Relaxed structures: Ba4Sb3

One point defect at a time was put into Ba4Sb3: Ba vacancy; Sb interstitial. The perfect cell has 28 atoms. Its lattice was held, and the atoms relaxed.

Ba4Sb3 (I-43d), relaxed in r2SCAN:
{"group": "I-43d", "cell": {"a": 10.521}, "sites": [["Ba", "16c", 0.0727, 0.4273, 0.5727], ["Sb", "12b", 0, 0.25, 0.875]]}

Ba4Sb3 (I-43d), relaxed in PBEsol:
{"group": "I-43d", "cell": {"a": 10.325}, "sites": [["Ba", "16c", 0.0736, 0.4264, 0.5736], ["Sb", "12b", 0, 0.25, 0.875]]}

A neutral Ba vacancy in Ba4Sb3 (I-43d), 28-atom cell, relaxed in r2SCAN:
{"group": "R3", "cell": {"a": 14.879, "c": 18.223}, "sites": [["Ba", "3a", 0, 0, 0.0706], ["Ba", "3a", 0, 0, 0.3253], ["Ba", "3a", 0, 0, 0.5779], ["Ba", "9b", 0.1142, 0.7299, 0.0642], ["Ba", "9b", 0.117, 0.3828, 0.8106], ["Ba", "9b", 0.1206, 0.3817, 0.3082], ["Ba", "9b", 0.1452, 0.7273, 0.5492], ["Sb", "9b", 0.0379, 0.8318, 0.2102], ["Sb", "9b", 0.0435, 0.2123, 0.462], ["Sb", "9b", 0.0471, 0.2217, 0.9674], ["Sb", "9b", 0.0518, 0.8325, 0.6957]]}

A neutral Ba vacancy in Ba4Sb3 (I-43d), 28-atom cell, relaxed in PBEsol:
{"group": "R3", "cell": {"a": 14.601, "c": 17.883}, "sites": [["Ba", "3a", 0, 0, 0.0714], ["Ba", "3a", 0, 0, 0.3265], ["Ba", "3a", 0, 0, 0.5797], ["Ba", "9b", 0.1143, 0.7292, 0.0643], ["Ba", "9b", 0.1166, 0.3838, 0.8108], ["Ba", "9b", 0.121, 0.3818, 0.3084], ["Ba", "9b", 0.1452, 0.7256, 0.5479], ["Sb", "9b", 0.0375, 0.8316, 0.2101], ["Sb", "9b", 0.0437, 0.212, 0.4629], ["Sb", "9b", 0.0467, 0.2226, 0.9676], ["Sb", "9b", 0.0538, 0.8311, 0.6942]]}

A neutral Sb interstitial in Ba4Sb3 (I-43d), 28-atom cell, relaxed in r2SCAN:
{"group": "P-4", "cell": {"a": 10.521, "c": 10.521}, "sites": [["Ba", "4h", 0.0644, 0.1792, 0.6897], ["Ba", "4h", 0.071, 0.3221, 0.0429], ["Ba", "4h", 0.1766, 0.5698, 0.433], ["Ba", "4h", 0.3043, 0.5859, 0.7659], ["Sb", "1a", 0, 0, 0], ["Sb", "1c", 0.5, 0.5, 0], ["Sb", "1d", 0.5, 0.5, 0.5], ["Sb", "2g", 0, 0.5, 0.7374], ["Sb", "4h", 0.1102, 0.253, 0.3678], ["Sb", "4h", 0.263, 0.6216, 0.1112]]}

A neutral Sb interstitial in Ba4Sb3 (I-43d), 28-atom cell, relaxed in PBEsol:
{"group": "P-4", "cell": {"a": 10.325, "c": 10.325}, "sites": [["Ba", "4h", 0.0667, 0.1782, 0.6921], ["Ba", "4h", 0.0719, 0.3238, 0.043], ["Ba", "4h", 0.1763, 0.5715, 0.4348], ["Ba", "4h", 0.3055, 0.5864, 0.7661], ["Sb", "1a", 0, 0, 0], ["Sb", "1c", 0.5, 0.5, 0], ["Sb", "1d", 0.5, 0.5, 0.5], ["Sb", "2g", 0, 0.5, 0.7372], ["Sb", "4h", 0.1112, 0.2521, 0.3693], ["Sb", "4h", 0.26, 0.6238, 0.1126]]}
